Relaxed surfaces of Cu2HgGeSe3S (Cm)

Miller indices refer to the conventional cell with roughly a = 8.2 Å, b = 8.2 Å, c = 6.8 Å, beta = 126.2°. A slab's termination, or an adsorbate's site, needn't be the most stable one. Unless it was free, the lattice is the bulk crystal's, which may come from another functional.

A (001) slab (4 Cu, 2 Ge, 2 Hg, 2 S and 6 Se atoms), relaxed in RPBE with the first 6 atoms held:
16
Lattice="5.863 0 0 -0.012 5.863 0 0 0 25.3599" pbc="T T F"
S 3.068 3.074 11.431
Se 5.725 5.737 11.523
Cu 4.348 1.599 12.68
Cu 1.59 4.351 12.68
Se 2.843 0.161 14.028
Se 0.155 2.844 14.028
Cu 1.441 4.368 8.234
Se 5.539 2.952 8.389
Se 3.196 5.799 8.394
Hg 1.447 1.445 9.853
Ge 4.363 4.368 10.017
Ge 1.453 1.454 15.578
Hg 4.385 4.384 15.664
S 0.275 0.11 17.021
Cu 4.468 1.445 17.244
Se 2.68 2.852 17.198

A (001) slab with O added as an adsorbate (4 Cu, 2 Ge, 2 Hg, 1 O, 2 S and 6 Se atoms), relaxed in RPBE with the first 11 atoms held:
17
Lattice="5.863 0 0 -0.012 5.863 0 0 0 25.3599" pbc="T T F"
Cu 4.468 1.445 6.866
Se 2.68 2.852 6.912
S 0.275 0.11 7.089
Hg 4.385 4.384 8.446
Ge 1.453 1.454 8.532
Se 2.843 0.161 10.082
Se 0.155 2.844 10.082
Cu 4.348 1.599 11.43
Cu 1.59 4.351 11.43
Se 5.725 5.737 12.587
S 3.068 3.074 12.679
Ge 4.282 4.378 13.985
O 3.554 0.027 14.741
Hg 0.594 1.2 14.795
Se 5.054 3.15 15.967
Cu 1.003 4.492 16.215
Se 2.639 0.187 16.355

A (001) slab with O added as an adsorbate (4 Cu, 2 Ge, 2 Hg, 1 O, 2 S and 6 Se atoms), relaxed in RPBE with the first 11 atoms held:
17
Lattice="5.863 0 0 -0.012 5.863 0 0 0 25.3599" pbc="T T F"
Cu 1.441 4.368 6.984
Se 5.539 2.952 7.139
Se 3.196 5.799 7.144
Hg 1.447 1.445 8.603
Ge 4.363 4.368 8.767
S 3.068 3.074 10.181
Se 5.725 5.737 10.273
Cu 4.348 1.599 11.43
Cu 1.59 4.351 11.43
Se 2.843 0.161 12.778
Se 0.155 2.844 12.778
Ge 1.447 1.474 14.297
Hg 4.652 4.582 14.459
O 2.088 2.979 15.094
S 0.549 0.179 15.915
Cu 4.856 1.629 16.257
Se 3.305 3.255 16.485

A (001) slab with O added as an adsorbate (4 Cu, 2 Ge, 2 Hg, 1 O, 2 S and 6 Se atoms), relaxed in RPBE with the first 11 atoms held:
17
Lattice="5.863 0 0 -0.012 5.863 0 0 0 25.3599" pbc="T T F"
Cu 1.441 4.368 6.984
Se 5.539 2.952 7.139
Se 3.196 5.799 7.144
Hg 1.447 1.445 8.603
Ge 4.363 4.368 8.767
S 3.068 3.074 10.181
Se 5.725 5.737 10.273
Cu 4.348 1.599 11.43
Cu 1.59 4.351 11.43
Se 2.843 0.161 12.778
Se 0.155 2.844 12.778
Ge 1.402 1.431 14.339
Hg 4.256 4.199 14.382
S 5.838 0.151 15.838
Se 2.434 2.934 15.992
Cu 4.296 1.638 16.122
O 0.767 5.574 17.053

A (001) slab with CO added as an adsorbate (1 C, 4 Cu, 2 Ge, 2 Hg, 1 O, 2 S and 6 Se atoms), relaxed in RPBE with the first 11 atoms held:
18
Lattice="5.863 0 0 -0.012 5.863 0 0 0 25.3599" pbc="T T F"
Cu 4.468 1.445 6.866
Se 2.68 2.852 6.912
S 0.275 0.11 7.089
Hg 4.385 4.384 8.446
Ge 1.453 1.454 8.532
Se 2.843 0.161 10.082
Se 0.155 2.844 10.082
Cu 4.348 1.599 11.43
Cu 1.59 4.351 11.43
Se 5.725 5.737 12.587
S 3.068 3.074 12.679
Ge 4.368 4.369 14.081
Hg 1.44 1.43 14.235
Se 5.598 3 15.689
Se 3.107 5.729 15.675
Cu 1.669 4.048 16.625
C 2.147 3.442 18.31
O 2.457 3.098 19.362

A (001) slab with CO added as an adsorbate (1 C, 4 Cu, 2 Ge, 2 Hg, 1 O, 2 S and 6 Se atoms), relaxed in RPBE with the first 11 atoms held:
18
Lattice="5.863 0 0 -0.012 5.863 0 0 0 25.3599" pbc="T T F"
Cu 1.441 4.368 6.984
Se 5.539 2.952 7.139
Se 3.196 5.799 7.144
Hg 1.447 1.445 8.603
Ge 4.363 4.368 8.767
S 3.068 3.074 10.181
Se 5.725 5.737 10.273
Cu 4.348 1.599 11.43
Cu 1.59 4.351 11.43
Se 2.843 0.161 12.778
Se 0.155 2.844 12.778
Ge 1.447 1.456 14.318
Hg 4.393 4.381 14.38
S 0.251 0.133 15.744
Se 2.79 2.781 15.89
Cu 4.266 1.025 16.68
C 3.705 0.332 18.308
O 3.316 5.848 19.336

A (001) slab (6 Cu, 3 Ge, 3 Hg, 3 S and 9 Se atoms), relaxed in r2SCAN+rVV10 with the first 12 atoms held:
24
Lattice="5.6941 0 0 -0.0213 5.6941 0 0 0 30.4296" pbc="T T F"
S 2.967 2.979 11.296
Se 5.544 5.565 11.387
Cu 4.22 1.546 12.5
Cu 1.53 4.225 12.5
Se 2.759 0.146 13.804
Se 0.136 2.76 13.804
Ge 1.414 1.419 15.317
Hg 4.289 4.305 15.312
S 0.159 0.159 16.725
Se 2.736 2.746 16.817
Cu 4.415 1.406 17.93
Cu 1.39 4.421 17.93
Cu 4.217 1.395 8.249
Se 5.648 3.109 8.334
Se 2.793 5.355 8.329
Hg 1.431 1.426 9.823
Ge 4.225 4.241 9.891
Se 5.633 3.012 19.228
Se 2.989 5.651 19.234
Ge 4.257 4.278 20.73
Hg 1.419 1.442 20.827
S 2.933 3.143 22.152
Cu 4.268 1.501 22.307
Se 5.645 5.442 22.319

A (110) slab (12 Cu, 6 Ge, 6 Hg, 6 S and 18 Se atoms), relaxed in r2SCAN+rVV10 with the first 22 atoms held:
48
Lattice="6.7319 0 0 -1.9807 10.3498 0 0 0 29.3008" pbc="T T F"
Se 5.96 3.671 11.433
Se 1.603 8.846 11.433
Hg 3.445 3.117 12.124
Hg -0.912 8.291 12.124
Se 6.589 0.204 12.792
Se 2.233 5.379 12.792
Cu -0.014 4.804 13.432
Cu 2.361 9.979 13.432
S 3.293 1.489 14.149
S -1.064 6.664 14.149
Ge 1.106 1.112 14.618
Ge 3.481 6.287 14.618
Se -0.143 3.091 15.111
Se 2.233 8.266 15.111
Cu 4.342 2.589 15.811
Cu -0.014 7.764 15.811
Se 3.584 4.785 16.487
Se -0.772 9.96 16.487
Hg 1.069 4.231 17.177
Hg 3.445 9.405 17.177
Se 4.213 1.318 17.845
Se -0.143 6.493 17.845
Se 0.448 9.367 7.588
Se 4.642 4.546 7.659
Hg 5.383 2.254 8.074
Cu -1.476 8.946 8.794
Cu 2.65 3.998 8.889
S 1.269 5.716 8.932
S 5.691 0.17 9.134
Ge 1.393 10.209 9.48
Ge -0.779 5.261 9.607
Se 2.255 1.972 10.022
Se 4.561 7.142 10.099
Cu -0.012 1.473 10.731
Cu 2.262 6.625 10.719
Cu 2.013 0.617 18.545
Cu 4.372 5.818 18.58
S 1 2.547 19.157
S 3.246 7.728 19.16
Ge 5.502 2.418 19.608
Ge 1.098 7.158 19.762
Se -0.312 9.165 20.165
Cu 2.092 4.09 20.281
Se 4.404 4.315 20.418
Cu 4.031 9.317 20.44
Hg 3.48 0.086 21.215
Se 5.732 0.978 21.624
Se 1.114 5.809 21.571

A (11-1) slab (12 Cu, 6 Ge, 6 Hg, 6 S and 18 Se atoms), relaxed in r2SCAN+rVV10 with the first 22 atoms held:
48
Lattice="6.7644 0 0 -2.0002 10.3438 0 0 0 29.2366" pbc="T T F"
Se 4.563 0.926 11.442
Se 0.18 6.098 11.442
Hg 0.31 1.466 12.102
Hg 2.692 6.638 12.102
S 3.84 4.411 12.809
S -0.543 9.582 12.809
Cu -0.827 5.027 13.347
Cu 1.555 10.199 13.347
Se 0.401 3.131 14.165
Se 2.783 8.303 14.165
Ge 2.719 3.545 14.582
Ge -1.663 8.717 14.582
Se 3.934 1.53 15.052
Se -0.448 6.702 15.052
Cu 6.102 2.013 16.011
Cu 1.72 7.185 16.011
Se 2.609 5.002 16.474
Se -1.773 10.174 16.474
Hg 2.739 0.37 17.134
Hg 5.121 5.542 17.134
S -0.496 3.315 17.841
S 1.886 8.487 17.841
S 1.287 5.528 7.702
S 5.862 0.076 7.831
Hg 5.093 2.277 8.114
Cu 3.006 6.224 8.797
Cu 0.995 0.652 8.913
Se 0.451 9.169 8.871
Se 4.722 4.49 9.082
Ge 0.386 4.736 9.486
Ge 2.592 9.7 9.618
Se 1.53 2.634 10.033
Se 3.988 7.825 10.126
Cu 3.754 3.155 10.904
Cu -0.491 8.357 10.906
Cu 1.574 3.992 18.397
Cu 3.953 9.196 18.431
Se 2.759 2.059 19.192
Se 5.292 7.257 19.165
Ge 5.13 2.258 19.561
Ge 0.827 7.826 19.716
Se 2.154 5.757 20.025
Se 6.131 0.288 20.319
Cu 1.672 0.37 20.396
Cu 4.491 5.575 20.523
Hg 0.344 4.586 21.182
Se 0.855 9.093 21.586
Se 4.92 3.588 21.663

A (20-1) slab (6 Cu, 3 Ge, 3 Hg, 3 S and 9 Se atoms), relaxed in r2SCAN+rVV10 with the first 8 atoms held:
24
Lattice="6.7644 0 0 -1.9533 6.4763 0 0 0 24.3932" pbc="T T F"
Se 1.505 3.907 11.089
Cu 1.126 1.528 11.317
Cu 3.673 4.957 11.317
S 5.793 0.722 11.457
Ge 4.672 1.554 13.246
Se 2.354 0.97 13.305
Se 4.563 3.942 13.305
Hg 0.31 4.795 13.301
Se 6.014 0.558 6.818
S 1.386 3.996 7.451
Cu 0.921 1.838 7.741
Cu 3.317 5.064 7.741
Hg 4.898 1.386 8.983
Ge 0.292 4.808 9.205
Se 2.266 0.73 9.342
Se 4.766 4.096 9.342
Se 5.842 0.685 15.138
Cu 1.279 1.721 15.364
Cu 3.533 4.755 15.364
S 1.41 3.978 15.459
Hg 4.187 1.915 16.943
Se 2.014 0.674 17.393
Se 4.748 4.353 17.393
Ge 0.428 4.708 17.477

A (021) slab (8 Cu, 4 Ge, 4 Hg, 4 S and 12 Se atoms), relaxed in r2SCAN+rVV10 with the first 16 atoms held:
32
Lattice="6.7644 0 0 -0.0469 8.0375 0 0 0 24.9048" pbc="T T F"
Cu 1.244 4.011 10.308
Hg 4.645 2.027 10.461
Ge 4.625 6.101 10.464
Cu 1.08 8.029 10.498
Se 2.307 6.04 11.048
Se 2.134 2.02 11.314
S 5.746 7.886 11.304
Se 5.841 4.235 11.359
Cu 5.58 8.016 13.546
Ge 2.243 2.068 13.702
Cu 5.462 3.997 13.736
Hg 2.216 6.032 13.699
Se 6.69 2.007 14.286
S 3.364 3.853 14.542
Se 3.458 0.203 14.597
Se 6.469 6.024 14.552
Ge 0.389 2.145 6.66
Se 4.908 2.11 7.74
Cu 3.718 0.153 7.82
Cu 3.557 3.978 7.835
Hg 0.504 6.043 7.766
Se 4.587 6.072 8.044
Se 1.432 0.357 8.11
S 1.402 3.79 8.066
Cu 3.204 4.024 16.841
Ge 6.548 6.091 16.964
Cu 3.066 8.001 17.009
Hg 6.392 2.037 17.121
Se 4.264 6.026 17.665
S 0.891 7.888 17.679
Se 3.928 2.015 17.846
Se 0.991 4.222 17.82

A (11-2) slab (8 Cu, 4 Ge, 4 Hg, 4 S and 12 Se atoms), relaxed in r2SCAN+rVV10 with the first 12 atoms held:
32
Lattice="5.6941 0 0 -2.8512 10.1446 0 0 0 26.0937" pbc="T T F"
Hg 1.403 7.519 10.833
Se 2.944 5.407 11.279
Cu 1.334 3.683 11.731
Se 2.68 1.673 11.775
Ge -1.493 9.894 12.332
Se -0.148 8.009 12.928
Cu -1.356 5.947 13.165
S 0.082 4.249 13.515
Hg 4.233 2.184 13.881
Se 0.08 0.072 14.327
Se 2.658 6.482 14.823
Cu 1.313 8.493 14.779
S 2.993 4.792 7.454
Se 3.265 0.595 7.743
Cu 1.462 6.142 8.048
Hg 1.759 2.533 8.324
Se -0.352 7.26 8.748
Cu -1.093 9.71 9.101
Ge 4.239 5.162 9.259
Cu 4.141 1.086 9.911
Se -0.2 3.194 9.896
S 2.899 9.663 10.483
Ge 1.333 4.575 15.373
Se 2.609 2.616 15.94
Cu 1.35 0.585 16.332
S -0.047 9.001 16.522
Cu 4.586 2.921 17.082
Hg -1.584 6.65 17.097
Se 0.198 4.82 17.445
Ge 1.707 9.241 17.806
Se -0.118 1.12 18.159
Se 2.542 7.507 18.999

A (010) slab (6 Cu, 3 Ge, 3 Hg, 3 S and 9 Se atoms), relaxed in r2SCAN+rVV10 with the first 8 atoms held:
24
Lattice="6.7319 0 0 -1.9807 6.483 0 0 0 24.3901" pbc="T T F"
Se 4.608 4.094 11.104
Cu 2.361 3.234 11.151
Se 2.233 0.852 11.435
Cu 4.737 6.475 11.388
S 5.668 0.598 13.286
Hg -0.912 3.197 13.286
Se 1.603 4.083 13.286
Ge 1.5 6.48 13.286
Se 2.112 1.048 6.779
Se 4.697 4.042 7.311
Cu -1.555 6.302 7.722
Cu 2.617 3.037 7.851
Hg 3.162 0.146 8.94
Ge -0.901 3.247 9.208
Se 5.795 0.839 9.343
S 1.26 3.963 9.329
Se 2.292 0.807 15.188
Cu 4.749 6.468 15.211
Cu 2.447 3.2 15.388
Se 4.675 4.077 15.477
Hg 2.002 6.05 17.016
S 1.36 3.708 17.294
Se 6.126 0.878 17.365
Ge -0.92 3.337 17.572

A (041) slab (12 Cu, 6 Ge, 6 Hg, 6 S and 18 Se atoms), relaxed in r2SCAN+rVV10 with the first 19 atoms held:
48
Lattice="8.0376 0 0 -3.9398 11.5847 0 0 0 25.2079" pbc="T T F"
S 0.186 5.359 10.543
Se 3.836 5.445 10.575
Cu 4.034 0.737 10.851
Cu 0.015 0.654 11.074
Se 2.012 1.976 11.262
Se 6.03 1.861 11.572
Ge -2.016 9.129 11.943
Hg 2.058 9.124 11.942
S 4.244 10.449 12.434
Se -0.143 10.535 12.466
Cu 0.054 5.827 12.742
Cu 4.073 5.744 12.964
Se -1.968 7.066 13.152
Se 2.051 6.951 13.462
Hg 2.019 2.629 13.832
Ge 5.982 2.634 13.834
S 4.204 3.954 14.325
Se -0.182 4.04 14.356
Cu 4.112 10.917 14.633
Se 5.956 3.589 7.204
Ge 1.959 10.591 7.571
Se 1.984 3.522 7.715
Cu 4.066 2.428 7.822
Cu -0.137 2.54 7.776
S 4.242 0.378 8.63
Hg -1.92 10.915 8.639
Se 7.734 0.376 8.671
Se 1.959 8.709 9.246
Cu 3.896 7.538 9.602
Se -1.982 8.423 9.612
Cu 0.125 7.358 9.683
Hg 6.025 3.957 9.774
Ge 1.966 4.06 10
Cu 0.055 10.798 14.881
Se 6.008 0.559 15.049
Se 2.004 0.47 15.389
Ge 1.995 7.756 15.74
Hg -1.998 7.582 15.942
S 0.194 8.997 16.187
Se 3.87 9.139 16.237
Cu 4.071 4.608 16.526
Cu 0.019 4.613 16.721
Se 2.052 5.814 17.087
Hg 6.022 1.897 17.33
Se 6.023 5.508 17.491
Ge 1.932 1.413 17.601
S 0.206 2.756 18.071
Se 3.769 2.813 18.186

A (110) slab (12 Cu, 6 Ge, 6 Hg, 6 S and 18 Se atoms), relaxed in r2SCAN+rVV10 with the first 20 atoms held:
48
Lattice="6.7644 0 0 1.9063 10.3001 0 0 0 28.6328" pbc="T T F"
Hg 6.598 4.642 11.456
Hg 4.169 9.792 11.456
Se 6.516 0.022 12.124
Se 4.087 5.172 12.124
Cu 3.08 3.083 12.765
Cu 7.415 8.233 12.765
S 0.982 3.478 13.481
S 5.317 8.628 13.481
Ge 6.626 1.562 13.95
Ge 4.197 6.712 13.95
Se 4.308 1.881 14.443
Se 1.879 7.031 14.443
Cu 7.58 4.989 15.143
Cu 5.151 10.139 15.143
Se 1.076 0.674 15.819
Se 5.412 5.824 15.819
Hg 4.216 3.542 16.509
Hg 1.787 8.692 16.509
Se 1.705 4.072 17.177
Se 6.04 9.222 17.177
Se 2.39 1.023 7.176
Se 6.727 6.172 7.178
Cu 5.434 4.608 8.25
Cu 3.006 9.757 8.248
S 3.232 4.557 8.366
S 7.569 9.707 8.367
Ge 2.267 2.599 8.853
Ge 6.603 7.749 8.854
Se 6.653 2.922 9.426
Se 4.225 8.071 9.427
Cu 5.561 0.864 10.051
Cu 3.132 6.013 10.051
Se 3.441 1.765 10.815
Se 7.778 6.914 10.817
Cu 0.835 1.926 17.913
Cu 5.089 7.113 17.861
S 5.418 2.35 18.433
S 2.956 7.519 18.534
Ge 4.157 0.549 18.961
Ge 1.933 5.514 19.078
Se 6.25 5.679 19.461
Cu 2.537 9.378 19.643
Se 1.994 0.982 19.764
Cu 4.764 3.779 19.993
Hg 6.545 7.859 20.536
Se 7.381 10.133 20.904
Se 2.897 4.693 20.997
Hg 6.616 2.989 21.801

A (131) slab (10 Cu, 5 Ge, 5 Hg, 5 S and 15 Se atoms), relaxed in r2SCAN+rVV10 with the first 14 atoms held:
40
Lattice="6.7644 0 0 -2.476 12.4699 0 0 0 24.3044" pbc="T T F"
Se -0.075 2.525 10.205
Hg -0.213 10.968 10.68
Se 3.458 0.863 10.973
Cu 3.033 9.012 11.244
Se 4.04 11.182 11.505
Ge -0.186 7.141 11.712
Cu 3.198 5.082 12.104
S 0.935 9.082 12.06
Se 4.261 7.233 12.292
Hg -0.166 3.206 12.767
Se 1.029 5.571 13.06
Cu 3.08 1.25 13.331
Se 4.087 3.42 13.592
Ge 4.15 11.849 13.799
Ge 2.292 10.338 7.025
Se 2.423 1.843 7.279
Cu -1.384 12.453 7.635
S 3.218 12.251 7.844
Se -0.086 10.499 8.026
Cu -1.183 8.592 8.632
Se 3.275 8.8 8.843
Hg 2.385 6.445 9.071
Se -0.291 6.544 9.354
Ge 2.244 2.355 9.495
Cu 5.501 4.439 9.706
Cu 5.584 0.337 9.981
S 3.328 4.343 9.971
S 0.984 1.359 14.183
Cu 0.549 9.52 14.238
Se 1.743 11.762 14.3
Hg 3.797 8.065 14.951
Se -1.482 10.328 15.196
Cu 0.679 6.093 15.437
Ge 4.106 4.394 15.819
Cu 0.536 2.707 15.872
Se 1.476 8.25 15.964
Hg 4.548 0.942 16.1
S 5.275 6.229 16.072
Se 1.899 4.437 16.664
Se 5.369 2.905 17.307

A (100) slab (8 Cu, 4 Ge, 4 Hg, 4 S and 12 Se atoms), relaxed in r2SCAN+rVV10 with the first 16 atoms held:
32
Lattice="6.7319 0 0 0 8.0678 0 0 0 24.7613" pbc="T T F"
Se 3.584 0 10.323
Se 6.589 2.182 10.312
Se 6.589 5.885 10.312
S 3.293 4.034 10.565
Hg 1.069 0 11.208
Cu 4.342 2.135 11.171
Ge 1.106 4.034 11.167
Cu 4.342 5.932 11.171
Se 4.213 1.852 13.553
Se 1.208 4.034 13.564
Se 4.213 6.216 13.553
S 0.917 0 13.807
Ge 5.462 0 14.408
Cu 1.966 1.898 14.413
Hg 5.425 4.034 14.45
Cu 1.966 6.169 14.413
Se 2.314 1.839 7.042
Se 2.314 6.228 7.042
Se 6.1 4.034 7.073
S 5.703 0 7.318
Hg 3.623 4.034 7.757
Ge 3.53 0 7.911
Cu 0.033 1.922 7.885
Cu 0.033 6.146 7.885
Se 5.481 0 16.83
Se 1.86 2.326 16.809
Se 1.86 5.742 16.809
Hg 2.793 0 17.095
Cu 6.286 2.187 17.074
S 5.146 4.034 17.086
Cu 6.286 5.881 17.074
Ge 3.082 4.034 18.207
